Relaxed structures from a DFT study of an adlayer of MeCp on Si-terminated ZrSi2(021) (axes c < a < b)

They can include metastable forms and reference structures, such as a clean host or a free molecule. Learned potentials proposed many of the starting structures, and made any amorphous part.

A slab (C6H7Si60Zr30), relaxed in rev-vdW-DF2 with the first 50 atoms held:
103
Lattice="12.395 0 0 -1.3933 12.3164 0 0 0 27.5" pbc="T T F"
Si 7.082 2.377 6
Si 4.324 4.841 6
Si 1.566 7.304 6
Si 11.204 9.767 6
Si 8.446 12.23 6
Si 2.045 2.289 6.352
Si 11.682 4.753 6.352
Si 8.925 7.216 6.352
Si 6.167 9.679 6.352
Si 3.409 12.143 6.352
Zr 0.223 0.25 7.045
Zr 9.861 2.713 7.045
Zr 7.103 5.177 7.045
Zr 4.345 7.64 7.045
Zr 1.588 10.103 7.045
Zr 7.454 0.019 7.301
Zr 4.696 2.482 7.301
Zr 1.939 4.946 7.301
Zr -0.819 7.409 7.301
Zr 8.818 9.872 7.301
Si 2.875 0.443 7.993
Si 0.117 2.906 7.993
Si 9.754 5.369 7.993
Si 6.997 7.833 7.993
Si 4.239 10.296 7.993
Si 10.233 0.355 8.345
Si 7.476 2.818 8.345
Si 4.718 5.282 8.345
Si 1.96 7.745 8.345
Si -0.797 10.208 8.345
Si 5.992 1.158 9.291
Si 3.235 3.621 9.291
Si 0.477 6.085 9.291
Si 10.114 8.548 9.291
Si 7.357 11.011 9.291
Si 0.956 1.07 9.642
Si 10.593 3.533 9.642
Si 7.835 5.997 9.642
Si 5.078 8.46 9.642
Si 2.32 10.923 9.642
Zr 8.771 1.494 10.335
Zr 6.014 3.957 10.335
Zr 3.256 6.421 10.335
Zr 0.499 8.884 10.335
Zr 10.136 11.347 10.335
Zr 3.607 1.263 10.591
Zr 0.849 3.726 10.591
Zr 10.487 6.189 10.591
Zr 7.729 8.653 10.591
Zr 4.971 11.116 10.591
Si 11.428 1.696 11.27
Si 8.674 4.157 11.27
Si 5.926 6.62 11.263
Si 3.166 9.096 11.301
Si 0.397 11.561 11.262
Si 3.648 4.074 11.648
Si 0.863 6.517 11.634
Si 10.518 9.01 11.649
Si 6.403 1.612 11.656
Si 7.764 11.472 11.655
Si 2.176 2.431 12.586
Si 11.807 4.894 12.597
Si 9.05 7.364 12.586
Si 6.298 9.832 12.601
Si 3.539 12.281 12.586
Si 9.473 2.281 13.006
Si 6.715 4.74 13.014
Si 3.983 7.197 13.043
Si 10.831 12.146 12.998
Si 1.186 9.691 13.092
Zr 7.631 0.219 13.645
Zr 4.871 2.682 13.634
Zr 2.114 5.106 13.61
Zr -0.688 7.595 13.608
Zr 9.004 10.072 13.636
Zr 2.518 0.062 13.86
Zr -0.239 2.518 13.867
Zr 9.401 4.973 13.866
Zr 6.655 7.436 13.856
Zr 3.912 9.921 13.949
Si 2.006 7.792 14.399
Si 10.383 0.532 14.531
Si 7.634 2.985 14.532
Si 4.888 5.426 14.545
Si -0.696 10.419 14.537
Si 5.105 0.208 14.904
Si 2.343 2.629 14.921
Si -0.404 5.106 14.932
Si 9.226 7.549 14.922
Si 6.532 10.025 14.926
H 4.529 8.112 16.287
C 2.264 7.944 16.356
C 3.579 8.628 16.412
H 2.215 6.912 16.733
C 1.322 8.922 16.925
C 3.382 9.909 16.899
H 1.483 12.175 17.03
H 0.256 8.738 17.062
H 4.173 10.623 17.123
C 1.979 10.091 17.219
C 1.389 11.348 17.76
H 0.323 11.227 17.991
H 1.916 11.677 18.671

A slab (C6H7Si60Zr30), relaxed in rev-vdW-DF2 with the first 50 atoms held:
103
Lattice="12.395 0 0 -1.3933 12.3164 0 0 0 27.5" pbc="T T F"
Si 7.082 2.377 6
Si 4.324 4.841 6
Si 1.566 7.304 6
Si 11.204 9.767 6
Si 8.446 12.23 6
Si 2.045 2.289 6.352
Si 11.682 4.753 6.352
Si 8.925 7.216 6.352
Si 6.167 9.679 6.352
Si 3.409 12.143 6.352
Zr 0.223 0.25 7.045
Zr 9.861 2.713 7.045
Zr 7.103 5.177 7.045
Zr 4.345 7.64 7.045
Zr 1.588 10.103 7.045
Zr 7.454 0.019 7.301
Zr 4.696 2.482 7.301
Zr 1.939 4.946 7.301
Zr -0.819 7.409 7.301
Zr 8.818 9.872 7.301
Si 2.875 0.443 7.993
Si 0.117 2.906 7.993
Si 9.754 5.369 7.993
Si 6.997 7.833 7.993
Si 4.239 10.296 7.993
Si 10.233 0.355 8.345
Si 7.476 2.818 8.345
Si 4.718 5.282 8.345
Si 1.96 7.745 8.345
Si -0.797 10.208 8.345
Si 5.992 1.158 9.291
Si 3.235 3.621 9.291
Si 0.477 6.085 9.291
Si 10.114 8.548 9.291
Si 7.357 11.011 9.291
Si 0.956 1.07 9.642
Si 10.593 3.533 9.642
Si 7.835 5.997 9.642
Si 5.078 8.46 9.642
Si 2.32 10.923 9.642
Zr 8.771 1.494 10.335
Zr 6.014 3.957 10.335
Zr 3.256 6.421 10.335
Zr 0.499 8.884 10.335
Zr 10.136 11.347 10.335
Zr 3.607 1.263 10.591
Zr 0.849 3.726 10.591
Zr 10.487 6.189 10.591
Zr 7.729 8.653 10.591
Zr 4.971 11.116 10.591
Si 11.44 1.694 11.262
Si 8.681 4.168 11.303
Si 5.913 6.634 11.263
Si 3.155 9.088 11.268
Si 0.401 11.547 11.269
Si 6.379 1.593 11.637
Si 3.64 4.082 11.648
Si 7.77 11.463 11.648
Si 0.884 6.546 11.654
Si 10.524 9.003 11.655
Si 2.169 2.437 12.584
Si 11.816 4.907 12.599
Si 9.057 7.356 12.589
Si 6.299 9.819 12.586
Si 3.534 12.284 12.595
Si 9.491 2.271 13.048
Si 3.952 7.222 12.994
Si 1.2 9.672 13.006
Si 10.837 12.129 13.011
Si 6.702 4.762 13.101
Zr 7.628 0.177 13.612
Zr 4.827 2.67 13.615
Zr 2.126 5.146 13.631
Zr -0.641 7.611 13.644
Zr 8.993 10.072 13.634
Zr 2.522 0.049 13.866
Zr -0.226 2.51 13.851
Zr 9.43 4.99 13.946
Zr 6.642 7.449 13.866
Zr 3.884 9.906 13.866
Si 7.521 2.865 14.43
Si 10.406 0.497 14.542
Si 4.813 5.505 14.534
Si 2.11 7.922 14.529
Si -0.639 10.375 14.531
Si 5.11 0.17 14.928
Si 2.337 2.625 14.918
Si -0.341 5.102 14.922
Si 9.228 7.597 14.909
Si 6.464 10.017 14.921
H 10.099 3.204 16.218
C 7.844 2.975 16.391
C 9.142 3.697 16.375
H 4.966 3.043 16.593
H 7.847 1.931 16.735
C 8.932 4.968 16.887
C 6.899 3.901 17.047
H 9.71 5.705 17.075
C 7.549 5.09 17.274
C 5.506 3.538 17.422
H 4.921 4.416 17.726
H 7.095 5.985 17.699
H 5.507 2.812 18.254

A slab (C6H7Si60Zr30), relaxed in rev-vdW-DF2 with the first 50 atoms held:
103
Lattice="12.395 0 0 -1.3933 12.3164 0 0 0 27.5" pbc="T T F"
Si 7.082 2.377 6
Si 4.324 4.841 6
Si 1.566 7.304 6
Si 11.204 9.767 6
Si 8.446 12.23 6
Si 2.045 2.289 6.352
Si 11.682 4.753 6.352
Si 8.925 7.216 6.352
Si 6.167 9.679 6.352
Si 3.409 12.143 6.352
Zr 0.223 0.25 7.045
Zr 9.861 2.713 7.045
Zr 7.103 5.177 7.045
Zr 4.345 7.64 7.045
Zr 1.588 10.103 7.045
Zr 7.454 0.019 7.301
Zr 4.696 2.482 7.301
Zr 1.939 4.946 7.301
Zr -0.819 7.409 7.301
Zr 8.818 9.872 7.301
Si 2.875 0.443 7.993
Si 0.117 2.906 7.993
Si 9.754 5.369 7.993
Si 6.997 7.833 7.993
Si 4.239 10.296 7.993
Si 10.233 0.355 8.345
Si 7.476 2.818 8.345
Si 4.718 5.282 8.345
Si 1.96 7.745 8.345
Si -0.797 10.208 8.345
Si 5.992 1.158 9.291
Si 3.235 3.621 9.291
Si 0.477 6.085 9.291
Si 10.114 8.548 9.291
Si 7.357 11.011 9.291
Si 0.956 1.07 9.642
Si 10.593 3.533 9.642
Si 7.835 5.997 9.642
Si 5.078 8.46 9.642
Si 2.32 10.923 9.642
Zr 8.771 1.494 10.335
Zr 6.014 3.957 10.335
Zr 3.256 6.421 10.335
Zr 0.499 8.884 10.335
Zr 10.136 11.347 10.335
Zr 3.607 1.263 10.591
Zr 0.849 3.726 10.591
Zr 10.487 6.189 10.591
Zr 7.729 8.653 10.591
Zr 4.971 11.116 10.591
Si 11.432 1.698 11.271
Si 8.677 4.17 11.271
Si 5.918 6.629 11.27
Si 3.153 9.092 11.266
Si 0.401 11.549 11.277
Si 6.378 1.593 11.636
Si 3.622 4.054 11.642
Si 7.774 11.469 11.65
Si 0.887 6.548 11.659
Si 10.536 9.017 11.659
Si 2.163 2.433 12.602
Si 11.809 4.908 12.591
Si 9.073 7.379 12.58
Si 6.304 9.833 12.579
Si 3.539 12.281 12.594
Si 9.552 2.266 12.977
Si 6.734 4.782 12.99
Si 3.931 7.258 13.02
Si 1.203 9.669 13.024
Si 10.84 12.139 13.021
Zr 7.643 0.208 13.618
Zr 2.102 5.15 13.636
Zr -0.635 7.615 13.647
Zr 9.004 10.083 13.636
Zr 4.864 2.659 13.659
Zr 9.399 5.002 13.848
Zr 6.671 7.476 13.821
Zr 2.532 0.06 13.882
Zr -0.232 2.526 13.866
Zr 3.899 9.894 13.855
Si 7.546 2.913 14.404
Si 4.836 5.409 14.415
Si -0.642 10.387 14.535
Si 10.389 0.533 14.551
Si 2.107 7.918 14.559
Si 5.133 0.112 14.926
Si 2.336 2.649 14.942
Si -0.421 5.096 14.926
Si 9.232 7.573 14.905
Si 6.48 10.04 14.908
C 5.913 3.423 16.001
H 5.273 2.564 16.244
C 7.364 3.362 16.339
C 5.439 4.812 16.273
H 6.183 7.598 16.557
H 4.484 4.872 16.822
H 7.744 2.476 16.866
C 7.687 4.693 16.89
C 6.598 5.507 16.888
H 8.671 4.962 17.278
C 6.512 6.909 17.367
H 7.47 7.281 17.753
H 5.743 7.014 18.152

A slab (C6H7Si60Zr30), relaxed in rev-vdW-DF2 with the first 50 atoms held:
103
Lattice="12.395 0 0 -1.3933 12.3164 0 0 0 27.5" pbc="T T F"
Si 7.082 2.377 6
Si 4.324 4.841 6
Si 1.566 7.304 6
Si 11.204 9.767 6
Si 8.446 12.23 6
Si 2.045 2.289 6.352
Si 11.682 4.753 6.352
Si 8.925 7.216 6.352
Si 6.167 9.679 6.352
Si 3.409 12.143 6.352
Zr 0.223 0.25 7.045
Zr 9.861 2.713 7.045
Zr 7.103 5.177 7.045
Zr 4.345 7.64 7.045
Zr 1.588 10.103 7.045
Zr 7.454 0.019 7.301
Zr 4.696 2.482 7.301
Zr 1.939 4.946 7.301
Zr -0.819 7.409 7.301
Zr 8.818 9.872 7.301
Si 2.875 0.443 7.993
Si 0.117 2.906 7.993
Si 9.754 5.369 7.993
Si 6.997 7.833 7.993
Si 4.239 10.296 7.993
Si 10.233 0.355 8.345
Si 7.476 2.818 8.345
Si 4.718 5.282 8.345
Si 1.96 7.745 8.345
Si -0.797 10.208 8.345
Si 5.992 1.158 9.291
Si 3.235 3.621 9.291
Si 0.477 6.085 9.291
Si 10.114 8.548 9.291
Si 7.357 11.011 9.291
Si 0.956 1.07 9.642
Si 10.593 3.533 9.642
Si 7.835 5.997 9.642
Si 5.078 8.46 9.642
Si 2.32 10.923 9.642
Zr 8.771 1.494 10.335
Zr 6.014 3.957 10.335
Zr 3.256 6.421 10.335
Zr 0.499 8.884 10.335
Zr 10.136 11.347 10.335
Zr 3.607 1.263 10.591
Zr 0.849 3.726 10.591
Zr 10.487 6.189 10.591
Zr 7.729 8.653 10.591
Zr 4.971 11.116 10.591
Si 11.426 1.708 11.258
Si 8.668 4.164 11.265
Si 5.92 6.618 11.266
Si 3.17 9.082 11.258
Si 0.405 11.555 11.263
Si 10.506 8.987 11.648
Si 6.407 1.625 11.662
Si 3.652 4.086 11.663
Si 0.889 6.545 11.663
Si 7.769 11.473 11.664
Si 2.185 2.451 12.592
Si 11.821 4.905 12.596
Si 9.053 7.361 12.587
Si 6.304 9.835 12.598
Si 3.554 12.3 12.592
Si 9.463 2.307 12.98
Si 6.719 4.747 13.008
Si 3.984 7.199 12.982
Si 1.244 9.648 13.032
Si 10.812 12.173 13.033
Zr 7.631 0.222 13.656
Zr 4.877 2.684 13.656
Zr 2.12 5.144 13.655
Zr -0.645 7.59 13.658
Zr 8.979 10.065 13.662
Zr 2.537 0.065 13.803
Zr -0.235 2.52 13.861
Zr 9.406 4.979 13.864
Zr 6.647 7.441 13.864
Zr 3.894 9.902 13.862
Si -0.703 10.312 14.372
Si 10.32 0.599 14.513
Si 7.625 2.996 14.527
Si 4.876 5.449 14.527
Si 2.188 7.861 14.517
Si 5.09 0.158 14.931
Si 2.342 2.612 14.931
Si -0.411 5.087 14.934
Si 9.224 7.551 14.917
Si 6.464 10.016 14.937
C -0.399 10.655 16.31
H 0.31 11.479 16.503
H 0.967 8.882 16.715
H 10.034 11.754 16.656
C -0.036 9.3 16.779
C 10.596 10.827 16.752
C 10.175 9.658 17.347
C 11.264 8.712 17.383
H 10.374 6.762 17.664
H 9.178 9.476 17.748
H -0.253 6.806 17.865
C 11.214 7.369 18.037
H 11.074 7.477 19.125

A slab (C6H7Si60Zr30), relaxed in rev-vdW-DF2 with the first 50 atoms held:
103
Lattice="12.395 0 0 -1.3933 12.3164 0 0 0 27.5" pbc="T T F"
Si 7.082 2.377 6
Si 4.324 4.841 6
Si 1.566 7.304 6
Si 11.204 9.767 6
Si 8.446 12.23 6
Si 2.045 2.289 6.352
Si 11.682 4.753 6.352
Si 8.925 7.216 6.352
Si 6.167 9.679 6.352
Si 3.409 12.143 6.352
Zr 0.223 0.25 7.045
Zr 9.861 2.713 7.045
Zr 7.103 5.177 7.045
Zr 4.345 7.64 7.045
Zr 1.588 10.103 7.045
Zr 7.454 0.019 7.301
Zr 4.696 2.482 7.301
Zr 1.939 4.946 7.301
Zr -0.819 7.409 7.301
Zr 8.818 9.872 7.301
Si 2.875 0.443 7.993
Si 0.117 2.906 7.993
Si 9.754 5.369 7.993
Si 6.997 7.833 7.993
Si 4.239 10.296 7.993
Si 10.233 0.355 8.345
Si 7.476 2.818 8.345
Si 4.718 5.282 8.345
Si 1.96 7.745 8.345
Si -0.797 10.208 8.345
Si 5.992 1.158 9.291
Si 3.235 3.621 9.291
Si 0.477 6.085 9.291
Si 10.114 8.548 9.291
Si 7.357 11.011 9.291
Si 0.956 1.07 9.642
Si 10.593 3.533 9.642
Si 7.835 5.997 9.642
Si 5.078 8.46 9.642
Si 2.32 10.923 9.642
Zr 8.771 1.494 10.335
Zr 6.014 3.957 10.335
Zr 3.256 6.421 10.335
Zr 0.499 8.884 10.335
Zr 10.136 11.347 10.335
Zr 3.607 1.263 10.591
Zr 0.849 3.726 10.591
Zr 10.487 6.189 10.591
Zr 7.729 8.653 10.591
Zr 4.971 11.116 10.591
Si 11.428 1.696 11.269
Si 8.674 4.157 11.271
Si 5.929 6.619 11.262
Si 3.166 9.097 11.293
Si 0.397 11.561 11.261
Si 3.65 4.074 11.649
Si 0.862 6.517 11.633
Si 6.404 1.614 11.657
Si 10.519 9.008 11.652
Si 7.766 11.471 11.658
Si 2.177 2.431 12.588
Si 11.806 4.893 12.597
Si 9.052 7.364 12.591
Si 6.298 9.829 12.598
Si 3.539 12.285 12.582
Si 9.471 2.28 13.007
Si 6.713 4.74 13.018
Si 3.992 7.189 13.042
Si 10.831 12.148 12.994
Si 1.179 9.698 13.079
Zr 7.629 0.216 13.647
Zr 4.87 2.681 13.636
Zr 2.11 5.104 13.606
Zr -0.676 7.595 13.618
Zr 9.004 10.071 13.641
Zr 2.519 0.058 13.866
Zr -0.239 2.515 13.865
Zr 9.402 4.972 13.867
Zr 6.653 7.436 13.865
Zr 3.902 9.925 13.928
Si 2.034 7.806 14.367
Si 10.382 0.531 14.53
Si 7.632 2.981 14.532
Si -0.697 10.432 14.546
Si 4.887 5.428 14.555
Si 5.098 0.199 14.901
Si 2.341 2.628 14.924
Si -0.4 5.096 14.931
Si 9.228 7.548 14.927
Si 6.519 10.021 14.923
C 2.378 7.989 16.308
H 4.435 8.947 16.517
H 2.715 6.971 16.566
C 3.353 9.071 16.602
H 0.192 7.885 16.916
C 1.127 8.447 16.933
C 2.713 10.062 17.326
C 1.328 9.685 17.482
H 4.385 11.374 17.697
H 2.794 12.186 17.691
H 0.572 10.297 17.975
C 3.326 11.261 17.966
H 3.257 11.171 19.063

A slab (C12H14Si60Zr30), relaxed in rev-vdW-DF2 with the first 50 atoms held:
116
Lattice="12.395 0 0 -1.3933 12.3164 0 0 0 27.5" pbc="T T F"
Si 7.082 2.377 6
Si 4.324 4.841 6
Si 1.566 7.304 6
Si 11.204 9.767 6
Si 8.446 12.23 6
Si 2.045 2.289 6.352
Si 11.682 4.753 6.352
Si 8.925 7.216 6.352
Si 6.167 9.679 6.352
Si 3.409 12.143 6.352
Zr 0.223 0.25 7.045
Zr 9.861 2.713 7.045
Zr 7.103 5.177 7.045
Zr 4.345 7.64 7.045
Zr 1.588 10.103 7.045
Zr 7.454 0.019 7.301
Zr 4.696 2.482 7.301
Zr 1.939 4.946 7.301
Zr -0.819 7.409 7.301
Zr 8.818 9.872 7.301
Si 2.875 0.443 7.993
Si 0.117 2.906 7.993
Si 9.754 5.369 7.993
Si 6.997 7.833 7.993
Si 4.239 10.296 7.993
Si 10.233 0.355 8.345
Si 7.476 2.818 8.345
Si 4.718 5.282 8.345
Si 1.96 7.745 8.345
Si -0.797 10.208 8.345
Si 5.992 1.158 9.291
Si 3.235 3.621 9.291
Si 0.477 6.085 9.291
Si 10.114 8.548 9.291
Si 7.357 11.011 9.291
Si 0.956 1.07 9.642
Si 10.593 3.533 9.642
Si 7.835 5.997 9.642
Si 5.078 8.46 9.642
Si 2.32 10.923 9.642
Zr 8.771 1.494 10.335
Zr 6.014 3.957 10.335
Zr 3.256 6.421 10.335
Zr 0.499 8.884 10.335
Zr 10.136 11.347 10.335
Zr 3.607 1.263 10.591
Zr 0.849 3.726 10.591
Zr 10.487 6.189 10.591
Zr 7.729 8.653 10.591
Zr 4.971 11.116 10.591
Si 11.436 1.706 11.301
Si 8.67 4.169 11.263
Si 5.923 6.621 11.264
Si 3.166 9.093 11.302
Si 0.406 11.559 11.256
Si 6.391 1.61 11.641
Si 3.64 4.069 11.64
Si 0.859 6.507 11.628
Si 10.516 8.997 11.632
Si 7.734 11.44 11.627
Si 2.166 2.424 12.588
Si 11.797 4.874 12.587
Si 9.039 7.346 12.574
Si 6.281 9.815 12.6
Si 3.523 12.269 12.573
Si 6.702 4.745 12.999
Si 3.975 7.193 13.039
Si 10.85 12.129 13.029
Si 9.451 2.297 13.086
Si 1.178 9.683 13.087
Zr 7.579 0.203 13.601
Zr 4.876 2.679 13.618
Zr 2.112 5.103 13.605
Zr -0.693 7.593 13.59
Zr 8.999 10.031 13.593
Zr 2.523 0.052 13.847
Zr -0.22 2.531 13.943
Zr 9.392 4.98 13.854
Zr 6.648 7.435 13.853
Zr 3.907 9.913 13.943
Si 10.27 0.4 14.396
Si 2 7.789 14.398
Si 7.579 3.022 14.541
Si 4.883 5.428 14.547
Si -0.682 10.381 14.549
Si 5.103 0.203 14.891
Si 2.405 2.636 14.911
Si -0.4 5.15 14.903
Si 9.223 7.55 14.908
Si 6.541 10.043 14.921
H 0.402 0.704 16.258
H 4.539 8.09 16.264
C 10.532 0.557 16.355
C 11.854 1.227 16.402
C 2.274 7.939 16.357
C 3.595 8.612 16.402
H 2.22 6.906 16.727
H 9.081 11.84 16.727
C 9.605 1.543 16.934
C 11.675 2.51 16.891
C 1.346 8.922 16.939
C 3.413 9.893 16.895
H 9.786 4.789 17.029
H 1.526 12.169 17.039
H 8.538 1.373 17.073
H 0.08 3.219 17.102
H 0.279 8.748 17.08
H 4.212 10.604 17.106
C 10.276 2.705 17.225
C 2.015 10.084 17.231
C 9.701 3.969 17.767
C 1.44 11.347 17.776
H 8.638 3.854 18.015
H 0.377 11.23 18.027
H 10.244 4.302 18.666
H 1.981 11.68 18.676

A slab (C12H14Si60Zr30), relaxed in rev-vdW-DF2 with the first 50 atoms held:
116
Lattice="12.395 0 0 -1.3933 12.3164 0 0 0 27.5" pbc="T T F"
Si 7.082 2.377 6
Si 4.324 4.841 6
Si 1.566 7.304 6
Si 11.204 9.767 6
Si 8.446 12.23 6
Si 2.045 2.289 6.352
Si 11.682 4.753 6.352
Si 8.925 7.216 6.352
Si 6.167 9.679 6.352
Si 3.409 12.143 6.352
Zr 0.223 0.25 7.045
Zr 9.861 2.713 7.045
Zr 7.103 5.177 7.045
Zr 4.345 7.64 7.045
Zr 1.588 10.103 7.045
Zr 7.454 0.019 7.301
Zr 4.696 2.482 7.301
Zr 1.939 4.946 7.301
Zr -0.819 7.409 7.301
Zr 8.818 9.872 7.301
Si 2.875 0.443 7.993
Si 0.117 2.906 7.993
Si 9.754 5.369 7.993
Si 6.997 7.833 7.993
Si 4.239 10.296 7.993
Si 10.233 0.355 8.345
Si 7.476 2.818 8.345
Si 4.718 5.282 8.345
Si 1.96 7.745 8.345
Si -0.797 10.208 8.345
Si 5.992 1.158 9.291
Si 3.235 3.621 9.291
Si 0.477 6.085 9.291
Si 10.114 8.548 9.291
Si 7.357 11.011 9.291
Si 0.956 1.07 9.642
Si 10.593 3.533 9.642
Si 7.835 5.997 9.642
Si 5.078 8.46 9.642
Si 2.32 10.923 9.642
Zr 8.771 1.494 10.335
Zr 6.014 3.957 10.335
Zr 3.256 6.421 10.335
Zr 0.499 8.884 10.335
Zr 10.136 11.347 10.335
Zr 3.607 1.263 10.591
Zr 0.849 3.726 10.591
Zr 10.487 6.189 10.591
Zr 7.729 8.653 10.591
Zr 4.971 11.116 10.591
Si 11.435 1.705 11.256
Si 8.678 4.168 11.303
Si 5.914 6.631 11.264
Si 3.164 9.086 11.262
Si 0.409 11.556 11.301
Si 6.371 1.588 11.629
Si 3.633 4.072 11.641
Si 0.882 6.533 11.639
Si 10.495 8.971 11.628
Si 7.758 11.46 11.633
Si 2.156 2.415 12.571
Si 11.803 4.889 12.587
Si 9.04 7.339 12.59
Si 6.281 9.807 12.574
Si 3.523 12.278 12.598
Si 9.479 2.275 13.035
Si 3.944 7.211 12.995
Si 1.217 9.656 13.038
Si 6.693 4.758 13.094
Si 10.815 12.146 13.084
Zr 7.633 0.175 13.593
Zr 4.82 2.668 13.606
Zr 2.118 5.142 13.615
Zr -0.647 7.567 13.604
Zr 8.943 10.056 13.59
Zr -0.237 2.516 13.842
Zr 2.542 0.061 13.943
Zr 9.416 4.989 13.939
Zr 6.635 7.441 13.861
Zr 3.89 9.897 13.852
Si 7.509 2.861 14.422
Si -0.758 10.253 14.398
Si 10.35 0.525 14.548
Si 4.813 5.497 14.537
Si 2.125 7.891 14.545
Si 5.175 0.181 14.917
Si 2.336 2.668 14.887
Si -0.351 5.101 14.909
Si 9.235 7.613 14.908
Si 6.464 10.011 14.909
H 10.079 3.222 16.202
H 1.781 10.548 16.26
C 7.828 2.967 16.388
C 9.118 3.702 16.374
C -0.484 10.403 16.357
C 0.838 11.073 16.4
H 4.94 3.038 16.579
H 7.841 1.919 16.72
H -0.54 9.37 16.728
C 2.053 0.039 16.891
C 8.896 4.97 16.887
C 10.986 11.388 16.94
H 0.181 2.322 17.043
C 6.875 3.88 17.048
H 2.854 0.748 17.099
H 9.666 5.718 17.069
H 9.919 11.217 17.082
C 0.656 0.233 17.229
C 7.512 5.075 17.278
C 5.485 3.502 17.423
H 7.048 5.965 17.702
C 0.085 1.497 17.776
H 4.902 4.371 17.757
H 11.414 1.385 18.019
H 5.494 2.75 18.231
H 0.622 1.822 18.681

A slab (C12H14Si60Zr30), relaxed in rev-vdW-DF2 with the first 50 atoms held:
116
Lattice="12.395 0 0 -1.3933 12.3164 0 0 0 27.5" pbc="T T F"
Si 7.082 2.377 6
Si 4.324 4.841 6
Si 1.566 7.304 6
Si 11.204 9.767 6
Si 8.446 12.23 6
Si 2.045 2.289 6.352
Si 11.682 4.753 6.352
Si 8.925 7.216 6.352
Si 6.167 9.679 6.352
Si 3.409 12.143 6.352
Zr 0.223 0.25 7.045
Zr 9.861 2.713 7.045
Zr 7.103 5.177 7.045
Zr 4.345 7.64 7.045
Zr 1.588 10.103 7.045
Zr 7.454 0.019 7.301
Zr 4.696 2.482 7.301
Zr 1.939 4.946 7.301
Zr -0.819 7.409 7.301
Zr 8.818 9.872 7.301
Si 2.875 0.443 7.993
Si 0.117 2.906 7.993
Si 9.754 5.369 7.993
Si 6.997 7.833 7.993
Si 4.239 10.296 7.993
Si 10.233 0.355 8.345
Si 7.476 2.818 8.345
Si 4.718 5.282 8.345
Si 1.96 7.745 8.345
Si -0.797 10.208 8.345
Si 5.992 1.158 9.291
Si 3.235 3.621 9.291
Si 0.477 6.085 9.291
Si 10.114 8.548 9.291
Si 7.357 11.011 9.291
Si 0.956 1.07 9.642
Si 10.593 3.533 9.642
Si 7.835 5.997 9.642
Si 5.078 8.46 9.642
Si 2.32 10.923 9.642
Zr 8.771 1.494 10.335
Zr 6.014 3.957 10.335
Zr 3.256 6.421 10.335
Zr 0.499 8.884 10.335
Zr 10.136 11.347 10.335
Zr 3.607 1.263 10.591
Zr 0.849 3.726 10.591
Zr 10.487 6.189 10.591
Zr 7.729 8.653 10.591
Zr 4.971 11.116 10.591
Si 11.441 1.695 11.263
Si 8.682 4.166 11.302
Si 5.922 6.63 11.257
Si 3.164 9.095 11.302
Si 0.398 11.559 11.263
Si 6.375 1.58 11.628
Si 3.635 4.069 11.632
Si 0.853 6.512 11.628
Si 10.515 9.002 11.641
Si 7.763 11.46 11.641
Si 2.16 2.418 12.574
Si 11.789 4.882 12.586
Si 9.044 7.353 12.588
Si 6.289 9.813 12.588
Si 3.525 12.262 12.586
Si 6.697 4.757 13.041
Si 3.974 7.189 13.041
Si 10.839 12.134 12.985
Si 9.491 2.262 13.086
Si 1.181 9.685 13.086
Zr 7.622 0.166 13.602
Zr 4.831 2.672 13.594
Zr 2.112 5.101 13.593
Zr -0.692 7.592 13.602
Zr 9.002 10.077 13.619
Zr 6.646 7.44 13.844
Zr 2.519 0.054 13.856
Zr -0.23 2.509 13.856
Zr 9.413 4.994 13.941
Zr 3.904 9.915 13.94
Si 7.515 2.862 14.396
Si 1.999 7.789 14.396
Si 10.426 0.483 14.54
Si -0.692 10.414 14.54
Si 4.854 5.434 14.556
Si 5.122 0.218 14.902
Si 2.345 2.626 14.907
Si -0.359 5.114 14.902
Si 9.226 7.612 14.911
Si 6.527 10.023 14.911
H 7.532 5.404 16.265
H 4.524 8.092 16.265
C 7.642 3.136 16.356
C 8.159 4.526 16.403
C 2.258 7.945 16.356
C 3.58 8.616 16.403
H 6.622 2.964 16.728
H 2.201 6.912 16.728
C 8.727 2.326 16.932
C 9.454 4.492 16.89
C 1.33 8.932 16.931
C 3.399 9.899 16.89
H 11.931 2.868 17.018
H 1.504 12.176 17.013
H 8.679 1.246 17.07
H 10.068 5.367 17.102
H 0.262 8.762 17.069
H 4.199 10.608 17.102
C 9.806 3.123 17.222
C 2 10.094 17.221
C 11.128 2.695 17.761
C 1.424 11.36 17.758
H 11.133 1.625 18.013
H 0.362 11.243 18.011
H 11.403 3.272 18.658
H 1.968 11.701 18.654
